Relaxed surfaces of Ta3Ti2Mo4 (I4/mmm)

Miller indices refer to the conventional cell with roughly a = 3.2 Å, c = 28.9 Å. A slab's termination, or an adsorbate's site, needn't be the most stable one. Unless it was free, the lattice is the bulk crystal's, which may come from another functional.

A (109) slab (20 Mo, 15 Ta and 10 Ti atoms), relaxed in r2SCAN:
45
Lattice="3.2141 0 0 -1.607 20.3532 0 0 0 24.0869" pbc="T T F"
Ta 0 4.373 7.492
Mo 1.607 2.295 7.564
Ta 1.607 6.866 7.58
Mo 0 8.966 7.572
Mo 0 13.529 7.597
Ta 1.607 15.757 7.627
Mo 0 17.92 7.592
Ti 1.607 11.197 7.662
Ti 1.607 20.093 7.691
Ta 0 2.136 9.687
Ta 1.607 4.517 9.807
Mo 0 6.761 9.757
Ti 1.607 8.962 9.815
Mo 0 11.21 9.771
Ta 1.607 13.49 9.792
Mo 0 15.74 9.815
Ti 1.607 17.946 9.846
Mo 0 20.193 9.764
Mo 0 4.466 11.997
Ti 1.607 6.728 12.018
Mo 0 8.976 12.042
Ta 1.607 11.217 12.043
Mo 0 13.459 12.045
Ta 1.607 20.195 11.984
Ta 1.607 2.239 12.103
Ti 1.607 15.707 12.069
Mo 0 17.968 12.09
Ti 1.607 4.489 14.241
Mo 0 2.241 14.323
Mo 0 6.695 14.272
Ta 1.607 8.944 14.294
Mo 0 11.225 14.316
Ti 1.607 13.473 14.272
Mo 0 15.673 14.33
Ta 1.607 17.917 14.28
Ta 0 20.298 14.4
Ti 1.607 2.342 16.396
Ti 1.607 11.237 16.425
Mo 0 4.514 16.495
Ta 1.607 6.677 16.46
Mo 0 8.906 16.49
Mo 0 13.468 16.515
Ta 1.607 15.568 16.507
Mo 1.607 20.14 16.523
Ta 0 18.062 16.595

A (110) slab (20 Mo, 15 Ta and 10 Ti atoms), relaxed in r2SCAN:
45
Lattice="4.5454 0 0 -2.2727 14.32 0 0 0 23.9908" pbc="T T F"
Mo 2.274 1.567 7.528
Mo 2.272 4.766 7.487
Ta 0.001 6.255 7.517
Ta 2.272 8.065 7.517
Mo 0 9.554 7.487
Mo -0.001 12.753 7.528
Ta 0 0 7.557
Ti -0.001 3.144 7.603
Ti 2.274 11.176 7.603
Ta 2.273 0 9.744
Mo 0 1.582 9.729
Ti 2.272 3.174 9.748
Mo 0 4.754 9.71
Ta 2.273 6.28 9.713
Ta 0 8.04 9.713
Mo 2.273 9.566 9.71
Ti 0.001 11.146 9.748
Mo 2.273 12.738 9.729
Ta 0 0 11.995
Mo 2.273 1.589 11.995
Ti 0.001 3.17 11.995
Mo 2.273 4.744 11.995
Ta 0 6.267 11.995
Ta 2.273 8.053 11.995
Mo 0 9.576 11.995
Ti 2.272 11.15 11.995
Mo 0 12.731 11.995
Ta 2.273 0 14.247
Ti 2.272 3.174 14.243
Ti 0.001 11.146 14.243
Mo 0 1.582 14.262
Mo 0 4.754 14.281
Ta 2.273 6.28 14.278
Ta 0 8.04 14.278
Mo 2.273 9.566 14.281
Mo 2.273 12.738 14.262
Ta 0 0 16.434
Ti -0.001 3.144 16.387
Ti 2.274 11.176 16.387
Mo 2.274 1.567 16.463
Mo 2.272 4.766 16.504
Ta 0.001 6.255 16.473
Ta 2.272 8.065 16.473
Mo 0 9.554 16.504
Mo -0.001 12.753 16.463

A (101) slab (16 Mo, 12 Ta and 8 Ti atoms), relaxed in r2SCAN:
36
Lattice="3.2141 0 0 -1.607 14.4099 0 0 0 27.3235" pbc="T T F"
Mo 1.607 1.856 7.73
Mo 1.607 4.174 7.926
Ta 1.607 7.777 8.28
Ti 1.608 11.02 8.593
Ta 1.607 14.252 8.903
Ta 0 5.844 9.506
Ti 0 2.788 9.609
Mo 0 9.15 9.754
Mo 0 12.346 10.139
Mo 1.607 1.018 10.738
Mo 1.607 4.252 11.113
Ta 1.607 7.453 11.307
Ti 1.607 10.561 11.564
Ta 1.607 13.67 12.061
Ti 0 2.406 12.617
Ta 0 5.517 12.803
Mo 0 8.8 13.021
Mo 0 11.945 13.379
Mo 1.607 0.673 13.945
Mo 1.607 3.818 14.302
Ta 1.607 7.1 14.52
Ti 1.607 10.212 14.706
Ta 1.607 13.357 15.262
Ti 0 2.057 15.759
Ta 0 5.164 16.016
Mo 0 8.365 16.211
Mo 0 11.6 16.585
Mo 1.607 0.272 17.184
Mo 1.607 3.468 17.569
Ti 1.607 9.829 17.715
Ta 1.607 6.774 17.818
Ta 1.607 12.776 18.42
Ti -0.001 1.598 18.73
Ta 0 4.841 19.044
Mo 0 8.444 19.397
Mo 0 10.761 19.594

A (001) slab (4 Mo, 3 Ta and 2 Ti atoms), relaxed in r2SCAN with the first 3 atoms held:
9
Lattice="3.2141 0 0 0 3.2141 0 0 0 27.6337" pbc="T T F"
Mo 1.607 1.607 12.194
Ti 0 0 13.776
Mo 1.607 1.607 15.363
Ti 0 0 7.598
Mo 1.607 1.607 8.97
Ta 0 0 10.612
Ta 0 0 16.877
Ta 1.607 1.607 18.659
Mo 0 0 20.003

A (1 0 11) slab (24 Mo, 18 Ta and 12 Ti atoms), relaxed in r2SCAN with the first 20 atoms held:
54
Lattice="3.2141 0 0 -1.607 22.7499 0 0 0 26.8177" pbc="T T F"
Mo 1.607 8.794 11.275
Ti 0 11.042 11.496
Mo 1.607 13.286 11.714
Ta 0 15.53 11.931
Mo 1.607 17.774 12.148
Ti 0 20.019 12.366
Mo 1.607 22.266 12.587
Ta 1.607 1.719 12.753
Ta 0 4.094 13.132
Mo 1.607 6.297 13.298
Ti 0 8.544 13.519
Mo 1.607 10.789 13.737
Ta 0 13.033 13.954
Mo 1.607 15.277 14.171
Ti 0 17.521 14.389
Mo 1.607 19.768 14.61
Ta 0 21.971 14.776
Ta 0 1.597 15.155
Mo 1.607 3.799 15.321
Ti 0 6.047 15.542
Ti 0 16.177 7.678
Mo 1.607 18.312 7.725
Ta 0 20.531 7.967
Mo 1.607 22.676 8.135
Ti 1.607 2.105 8.458
Mo 0 4.603 8.604
Ta 1.607 6.668 8.763
Ta 0 9.119 9.125
Mo 1.607 11.223 9.268
Ti 0 13.41 9.537
Mo 1.607 15.763 9.657
Ta 0 18.052 9.949
Mo 1.607 20.287 10.144
Ti 0 22.478 10.363
Mo 0 1.969 10.538
Ta 1.607 4.236 10.722
Ta 0 6.575 11.095
Mo 1.607 8.275 15.752
Ta 0 10.53 15.974
Mo 1.607 12.795 16.206
Ti 0 15.049 16.377
Mo 1.607 17.231 16.641
Ta 0 19.46 16.795
Ta 1.607 21.831 17.19
Mo 1.607 1.356 17.336
Ti 0 3.662 17.457
Mo 1.607 5.879 17.749
Ta 0 8.045 17.913
Mo 1.607 10.276 18.154
Ti 0 12.585 18.311
Mo 1.607 14.789 18.604
Ta 0 16.851 18.805
Ta 1.607 19.306 19.143
Mo 0 21.302 19.207

A (1 0 13) slab (24 Mo, 18 Ta and 12 Ti atoms), relaxed in r2SCAN:
54
Lattice="3.2141 0 0 -1.607 25.3283 0 0 0 25.5697" pbc="T T F"
Mo 0 3.056 7.729
Ti 0 14.562 7.718
Ta 1.607 5.04 7.955
Mo 1.607 16.666 7.972
Ta 0 18.836 8.411
Ta 0 7.48 8.499
Mo 1.607 20.929 8.75
Mo 1.607 9.531 8.823
Ti 0 23.049 9.197
Ti 0 11.64 9.277
Mo 0 0.068 9.479
Ta 1.607 2.365 9.701
Mo 1.607 13.968 9.651
Ta 0 16.208 10.178
Ta 0 4.707 10.271
Mo 1.607 6.945 10.603
Mo 1.607 18.398 10.585
Ti 0 20.546 10.988
Ti 0 9.123 11.071
Mo 1.607 22.779 11.296
Mo 1.607 11.303 11.438
Ta 0 25.03 11.55
Ta 0 13.503 11.873
Ta 0 2.041 12.093
Mo 1.607 15.723 12.342
Mo 1.607 4.246 12.383
Ti 0 6.479 12.792
Ti 0 17.952 12.778
Mo 1.607 8.708 13.228
Mo 1.607 20.185 13.187
Ta 0 22.391 13.476
Ta 0 10.928 13.697
Ta 1.607 24.729 14.02
Mo 1.607 13.128 14.132
Mo 1.607 1.653 14.273
Ti 0 15.309 14.499
Ti 0 3.886 14.581
Mo 1.607 6.034 14.985
Mo 1.607 17.486 14.967
Ta 0 19.725 15.299
Ta 0 8.223 15.392
Mo 1.607 10.463 15.919
Ta 1.607 22.066 15.869
Mo 0 24.364 16.091
Ti 0 12.792 16.292
Ti 0 1.382 16.373
Mo 1.607 14.901 16.747
Mo 1.607 3.503 16.82
Ta 0 16.951 17.07
Ta 0 5.596 17.159
Mo 1.607 7.765 17.598
Ta 1.607 19.391 17.614
Mo 0 21.376 17.84
Ti 0 9.869 17.851

A (107) slab (20 Mo, 15 Ta and 10 Ti atoms), relaxed in r2SCAN with the first 17 atoms held:
45
Lattice="3.2141 0 0 -1.607 18.2101 0 0 0 27.2536" pbc="T T F"
Mo 0 7.526 11.408
Ta 1.607 5.342 11.736
Ta 0 2.941 11.894
Mo 1.607 0.757 12.221
Ti 1.607 16.727 12.505
Mo 0 14.49 12.791
Ta 1.607 12.254 13.078
Mo 0 10.018 13.365
Ti 1.607 7.781 13.652
Mo 0 5.541 13.936
Ta 1.607 3.356 14.263
Ta 0 0.956 14.421
Mo 0 16.981 14.749
Ti 1.607 14.741 15.032
Mo 0 12.504 15.319
Ta 1.607 10.268 15.606
Mo 0 8.032 15.893
Ti 0 2.133 7.67
Mo 1.607 0.083 7.793
Ta 1.607 16.145 8.115
Mo 0 13.966 8.367
Ti 1.607 11.655 8.751
Mo 0 9.452 8.944
Ta 1.607 7.368 9.217
Ta 0 4.922 9.393
Mo 1.607 2.717 9.645
Ti 0 0.437 10.035
Mo 0 16.453 10.281
Ta 1.607 14.219 10.557
Mo 0 11.951 10.836
Ti 1.607 9.725 11.17
Ti 1.607 5.833 16.143
Mo 0 3.606 16.472
Ta 1.607 1.36 16.808
Ta 1.607 17.215 16.967
Mo 0 15 17.332
Ti 1.607 12.767 17.428
Mo 0 10.549 17.942
Ta 1.607 8.224 18.082
Mo 0 6.111 18.381
Ti 1.607 3.931 18.538
Mo 0 1.468 18.953
Ta 0 17.618 19.248
Mo 0 12.693 19.401
Ta 1.607 15.111 19.373

A (219) slab (32 Mo, 24 Ta and 16 Ti atoms), relaxed in r2SCAN:
72
Lattice="7.1869 0 0 -2.1561 15.7131 0 0 0 24.1516" pbc="T T F"
Ta 4.901 10.024 7.585
Mo -0.127 11.401 7.589
Ta 1.32 1.089 7.703
Mo 3.365 2.899 7.688
Ti 5.522 4.704 7.688
Mo 0.647 6.18 7.711
Ta 2.749 7.973 7.688
Ti 2.097 13.456 7.723
Mo 4.263 15.146 7.678
Mo 0.689 3.581 8.728
Mo 3.606 0.077 8.785
Ta 5.68 1.801 8.806
Mo 4.997 7.035 8.766
Ta -0.032 8.653 8.784
Ta 2.143 10.573 8.758
Mo 4.296 12.31 8.761
Ti -0.733 13.991 8.875
Ti 2.851 5.275 8.952
Mo 0.695 0.639 10.099
Ta 2.839 2.353 10.132
Mo 4.994 4.103 10.105
Ti -0.06 5.854 10.137
Mo 2.113 7.579 10.106
Ta 4.28 9.267 10.143
Ta -0.746 11.126 10.051
Mo 1.432 12.849 10.071
Ti 3.597 14.622 10.089
Mo 5.024 1.202 11.432
Ta -0.023 2.965 11.426
Mo -0.741 8.173 11.419
Ta 3.586 11.787 11.394
Mo -1.436 13.441 11.417
Ti 0.716 15.175 11.431
Mo 2.128 4.691 11.458
Ti 4.274 6.431 11.48
Ta 1.414 9.852 11.486
Ti 0.038 0.078 12.671
Mo 2.184 1.817 12.694
Ta 4.335 3.544 12.726
Mo -0.712 5.307 12.72
Ti 1.44 7.047 12.72
Mo 3.592 8.781 12.735
Ta 0.742 12.369 12.665
Mo 2.897 14.049 12.732
Ta -1.429 10.434 12.758
Ti 4.372 0.655 14.014
Mo 6.505 2.406 14.046
Ta 1.473 4.156 14.019
Ta 5.063 12.955 14.009
Mo 0.043 14.643 14.046
Mo 3.617 5.869 14.053
Ti 5.746 7.6 14.063
Mo 0.724 9.373 14.081
Ta 2.902 11.096 14.101
Ti 1.461 1.234 15.2
Ta 5.819 4.707 15.346
Ti 2.889 8.231 15.277
Mo 3.623 2.927 15.423
Mo 0.706 6.432 15.366
Mo 5.047 9.911 15.391
Ta 0.013 11.649 15.394
Ta 2.188 13.569 15.367
Mo 4.346 15.186 15.386
Mo 3.665 0.329 16.44
Ta 2.992 5.419 16.449
Ti 0.059 8.765 16.429
Ti 5.977 1.805 16.463
Mo 0.947 3.609 16.463
Mo 5.08 7.076 16.474
Ta -0.592 14.248 16.464
Mo 2.283 10.821 16.563
Ta 4.442 12.197 16.567

A (1 0 11) slab (48 Mo, 36 Ta and 24 Ti atoms), relaxed in r2SCAN with the first 38 atoms held:
108
Lattice="3.2141 0 0 0 45.4997 0 0 0 27.0387" pbc="T T F"
Ti 0 11.042 11.496
Ti 1.607 33.791 11.496
Mo 1.607 13.286 11.714
Mo 0 36.036 11.714
Ta 0 15.53 11.931
Ta 1.607 38.28 11.931
Mo 1.607 17.774 12.148
Mo 0 40.524 12.148
Ti 0 20.019 12.366
Ti 1.607 42.769 12.366
Mo 1.607 22.266 12.587
Mo 0 45.016 12.587
Ta 1.607 1.719 12.753
Ta 0 24.468 12.753
Ta 0 4.094 13.132
Ta 1.607 26.844 13.132
Mo 1.607 6.297 13.298
Mo 0 29.047 13.298
Ti 0 8.544 13.519
Ti 1.607 31.294 13.519
Mo 1.607 10.789 13.737
Mo 0 33.539 13.737
Ta 0 13.033 13.954
Ta 1.607 35.782 13.954
Mo 1.607 15.277 14.171
Mo 0 38.026 14.171
Ti 0 17.521 14.389
Ti 1.607 40.271 14.389
Mo 1.607 19.768 14.61
Mo 0 42.518 14.61
Ta 0 21.971 14.776
Ta 1.607 44.721 14.776
Ta 0 1.597 15.155
Ta 1.607 24.347 15.155
Mo 1.607 3.799 15.321
Mo 0 26.549 15.321
Ti 0 6.047 15.542
Ti 1.607 28.796 15.542
Ti 0 16.178 7.679
Mo 1.607 18.316 7.725
Mo 0 41.11 7.86
Ta 0 20.534 7.967
Ta 1.607 43.276 7.983
Mo 1.607 22.675 8.138
Mo 0 45.448 8.16
Ti 1.607 2.12 8.456
Ti 0 24.864 8.468
Mo 0 4.611 8.603
Mo 1.607 27.375 8.617
Ta 1.607 6.677 8.762
Ta 0 29.445 8.765
Ta 0 9.136 9.11
Ta 1.607 31.898 9.101
Mo 1.607 11.238 9.258
Mo 0 33.987 9.279
Ti 0 13.414 9.533
Ti 1.607 36.213 9.57
Mo 1.607 15.766 9.657
Mo 0 38.462 9.666
Ta 0 18.053 9.95
Ta 1.607 40.747 9.908
Mo 1.607 20.286 10.147
Mo 0 43.021 10.146
Ti 0 22.477 10.36
Ti 1.607 45.252 10.386
Mo 0 1.976 10.541
Mo 1.607 24.724 10.539
Ta 1.607 4.245 10.723
Ta 0 27.005 10.724
Ta 0 6.591 11.093
Ta 1.607 29.354 11.096
Mo 1.607 8.826 11.257
Mo 0 31.584 11.264
Mo 1.607 8.278 15.751
Mo 0 31.026 15.756
Ta 0 10.533 15.976
Ta 1.607 33.288 15.972
Mo 1.607 12.803 16.211
Mo 0 35.551 16.202
Ti 0 15.058 16.389
Ti 1.607 37.796 16.375
Mo 1.607 17.239 16.645
Mo 0 39.98 16.639
Ta 0 19.439 16.813
Ta 1.607 42.211 16.793
Ta 1.607 21.775 17.145
Ta 0 44.582 17.19
Mo 1.607 1.357 17.335
Mo 0 24.077 17.387
Ti 0 3.663 17.459
Ti 1.607 26.454 17.509
Mo 1.607 5.879 17.747
Mo 0 28.633 17.784
Ta 0 8.048 17.911
Ta 1.607 30.797 17.902
Mo 1.607 10.278 18.152
Mo 0 33.045 18.151
Ti 0 12.614 18.306
Ti 1.607 35.34 18.313
Mo 1.607 14.824 18.609
Mo 0 37.537 18.615
Ta 0 16.917 18.821
Ta 1.607 39.6 18.799
Ta 1.607 19.334 19.142
Ta 0 42.058 19.143
Mo 1.607 44.052 19.207
Mo 0 21.438 19.27
Ti 1.607 23.708 19.327

A (1 0 11) slab (24 Mo, 18 Ta and 12 Ti atoms), relaxed in r2SCAN:
54
Lattice="3.2141 0 0 -1.607 22.7499 0 0 0 26.6592" pbc="T T F"
Ta 0 14.394 7.576
Mo 1.607 16.43 7.699
Ti 0 18.625 8.043
Mo 1.607 20.815 8.209
Ta 1.607 0.228 8.455
Mo 0 2.36 8.607
Ti 1.607 4.495 8.861
Mo 0 6.958 8.925
Ta 1.607 9.04 8.995
Ta 0 11.489 9.323
Mo 1.607 13.868 9.529
Ti 0 16.115 9.942
Mo 1.607 18.332 10.176
Ta 0 20.569 10.452
Mo 0 0.018 10.678
Ti 1.607 2.179 10.87
Mo 0 4.402 10.972
Ta 1.607 6.66 11.055
Ta 0 9.017 11.321
Mo 1.607 11.255 11.406
Ti 0 13.519 11.75
Mo 1.607 15.797 12.091
Ta 0 18.071 12.413
Mo 1.607 20.31 12.71
Ti 0 22.519 12.965
Mo 0 2.009 13.137
Ta 1.607 4.214 13.19
Ta 0 6.594 13.469
Mo 1.607 8.799 13.522
Ti 0 11.039 13.695
Mo 1.607 13.248 13.949
Ta 0 15.487 14.246
Mo 1.607 17.761 14.568
Ti 0 20.039 14.909
Ta 1.607 1.791 15.338
Mo 1.607 22.302 15.254
Ta 0 4.148 15.604
Mo 1.607 6.406 15.687
Ti 0 8.629 15.789
Mo 1.607 10.789 15.981
Ta 0 12.989 16.207
Mo 1.607 15.226 16.483
Ti 0 17.443 16.717
Mo 1.607 19.69 17.13
Ta 0 22.069 17.336
Ta 0 1.768 17.664
Mo 1.607 3.85 17.734
Ti 0 6.313 17.798
Mo 1.607 8.448 18.052
Ta 0 10.58 18.204
Mo 1.607 12.743 18.45
Ti 0 14.933 18.617
Mo 1.607 17.128 18.96
Ta 0 19.164 19.084

A (111) slab (40 Mo, 30 Ta and 20 Ti atoms), relaxed in r2SCAN with the first 34 atoms held:
90
Lattice="4.5454 0 0 -2.2727 28.73 0 0 0 26.1028" pbc="T T F"
Ta 2.273 28.37 10.973
Mo 2.273 1.217 11.099
Ti 0 2.794 11.224
Mo 2.273 4.375 11.349
Ta 0 5.886 11.469
Ta 2.273 7.67 11.611
Mo 0 9.181 11.731
Ti 2.273 10.762 11.856
Mo 0 12.339 11.981
Ta 2.273 13.916 12.106
Mo 0 15.492 12.231
Ti 2.273 17.069 12.356
Mo 0 18.65 12.482
Ta 2.273 20.161 12.602
Ta 0 21.945 12.743
Mo 2.273 23.456 12.863
Ti 0 25.037 12.989
Mo 2.273 26.615 13.114
Ta 0 28.191 13.239
Mo 0 1.037 13.364
Ti 2.273 2.614 13.489
Mo 0 4.195 13.615
Ta 2.273 5.706 13.735
Ta 0 7.491 13.876
Mo 2.273 9.001 13.996
Ti 0 10.582 14.122
Mo 2.273 12.16 14.247
Ta 0 13.736 14.372
Mo 2.273 15.312 14.497
Ti 0 16.889 14.622
Mo 2.273 18.47 14.748
Ta 0 19.981 14.867
Ta 2.273 21.766 15.009
Mo 0 23.276 15.129
Ta 2.273 14.422 7.698
Mo 0 12.815 7.79
Mo 0 15.857 7.794
Ti 2.273 17.5 7.974
Mo 0 19.07 7.987
Ta 2.273 20.553 8.129
Ta 0 22.351 8.275
Mo 2.273 23.82 8.363
Ti 0 25.427 8.607
Mo 2.273 26.992 8.646
Ta 0 28.557 8.802
Mo 0 1.39 8.891
Ti 2.273 2.955 9.104
Mo 0 4.589 9.117
Ta 2.273 6.057 9.278
Ta 0 7.839 9.401
Mo 2.273 9.327 9.455
Mo 2.273 12.486 9.568
Ti 0 10.883 9.697
Ta 0 14.122 9.914
Mo 2.273 15.688 9.983
Ti 0 17.275 10.117
Mo 2.273 18.858 10.209
Ta 0 20.377 10.326
Ta 2.273 22.128 10.47
Mo 0 23.645 10.585
Ti 2.273 25.216 10.749
Mo 0 26.799 10.849
Ti 2.273 24.848 15.224
Mo 0 26.426 15.372
Ta 2.273 28 15.484
Mo 2.273 0.847 15.62
Ti 0 2.427 15.725
Mo 2.273 3.993 15.888
Ta 0 5.517 16.002
Ta 2.273 7.273 16.138
Mo 0 8.827 16.257
Ti 2.273 10.411 16.33
Mo 0 12.048 16.469
Ta 2.273 13.568 16.57
Mo 0 15.117 16.729
Ti 2.273 16.708 16.742
Mo 0 18.292 16.983
Ta 2.273 19.789 17.049
Ta 0 21.594 17.196
Mo 2.273 23.073 17.355
Ti 0 24.692 17.371
Mo 2.273 26.252 17.574
Ta 0 27.813 17.665
Mo 0 0.637 17.818
Ti 2.273 2.208 17.87
Mo 0 3.811 18.106
Ta 2.273 5.276 18.181
Ta 0 7.083 18.338
Mo 2.273 8.512 18.424
Ti 0 10.087 18.368

A (327) slab (48 Mo, 36 Ta and 24 Ti atoms), relaxed in r2SCAN with the first 41 atoms held:
108
Lattice="11.5886 0 0 4.0114 14.6559 0 0 0 25.2541" pbc="T T F"
Ta 9.806 5.552 10.723
Ta 12.034 7.396 10.669
Mo 7.577 3.976 10.836
Ti 5.349 2.332 10.934
Mo 3.12 0.691 11.033
Ta 4.903 13.707 11.132
Mo 14.263 12.067 11.231
Ti 12.034 10.427 11.329
Mo 9.806 8.782 11.427
Ta 7.577 7.206 11.54
Ta 5.349 5.362 11.594
Mo 3.12 3.787 11.707
Ti 0.891 2.142 11.805
Mo 10.251 0.501 11.904
Ta 12.034 13.517 12.003
Mo 9.806 11.878 12.101
Ti 7.577 10.237 12.2
Mo 5.349 8.592 12.298
Ta 3.12 7.017 12.411
Ta 12.48 5.172 12.465
Mo 10.251 3.597 12.578
Ti 8.023 1.952 12.676
Mo 5.794 0.311 12.775
Ta 7.577 13.328 12.874
Mo 5.349 11.688 12.972
Ti 3.12 10.047 13.071
Mo 12.48 8.402 13.169
Ta 8.023 4.983 13.336
Ta 10.251 6.827 13.282
Mo 5.794 3.407 13.449
Ti 3.566 1.762 13.547
Mo 1.337 0.122 13.646
Ta 14.709 13.138 13.745
Mo 12.48 11.498 13.843
Ti 10.251 9.857 13.942
Mo 8.023 8.213 14.04
Ta 3.566 4.793 14.207
Ta 5.794 6.637 14.153
Mo 1.337 3.217 14.32
Ti 10.697 1.573 14.418
Mo 12.48 14.588 14.517
Ti 11.416 2.996 7.722
Mo 9.376 1.469 7.768
Ta 11.115 14.559 7.9
Mo 8.961 12.899 7.964
Ti 6.646 11.247 8.108
Ta 2.226 8.043 8.226
Mo 4.399 9.652 8.165
Mo 9.367 4.52 8.256
Ta 11.53 6.102 8.276
Mo 4.916 1.284 8.464
Ti 7.117 2.908 8.479
Mo 4.525 12.623 8.617
Ta 6.773 14.281 8.584
Mo 11.609 9.319 8.797
Ti 13.862 10.979 8.817
Ta 7.182 5.925 9.023
Ta 9.398 7.746 8.954
Mo 4.954 4.387 9.072
Mo 0.43 0.974 9.257
Ti 2.756 2.687 9.288
Mo 11.594 12.403 9.448
Ta 13.837 14.043 9.411
Mo 7.133 9.083 9.627
Ti 9.367 10.784 9.677
Ta 2.687 5.73 9.827
Ta 4.908 7.565 9.773
Mo 12.033 4.135 9.935
Ti 9.788 2.472 10.119
Mo 7.565 0.872 10.203
Ta 9.363 13.889 10.309
Mo 7.122 12.238 10.379
Ti 4.896 10.593 10.513
Mo 2.673 8.966 10.572
Ta 10.244 12.932 14.573
Mo 8.03 11.321 14.678
Ti 5.816 9.712 14.76
Mo 3.578 8.037 14.901
Ta 12.929 6.426 14.998
Ti 6.22 1.377 15.125
Ta 10.714 4.634 15.058
Mo 8.458 3.03 15.195
Ta 5.791 12.826 15.468
Mo 8.032 14.441 15.476
Ti 12.924 9.473 15.608
Mo 3.597 11.21 15.625
Mo 10.684 7.843 15.832
Ta 8.471 6.263 15.905
Ta 6.227 4.405 15.974
Ti 1.678 1.233 16.11
Mo 4.004 2.813 16.135
Ta 12.864 12.573 16.292
Mo 15.078 14.202 16.258
Ti 8.415 9.306 16.448
Mo 10.687 10.953 16.445
Mo 6.197 7.656 16.646
Ta 3.983 6.042 16.71
Ta 1.768 4.242 16.777
Ti 8.83 1.001 16.865
Mo 11.113 2.655 16.903
Ta 8.491 12.283 17.026
Mo 10.626 14.041 16.957
Mo 6.261 10.727 17.088
Ti 4.098 9.073 17.151
Mo 6.466 2.151 17.415
Mo 13.365 7.279 17.381
Ta 8.928 3.932 17.478
Ta 11.17 5.845 17.456
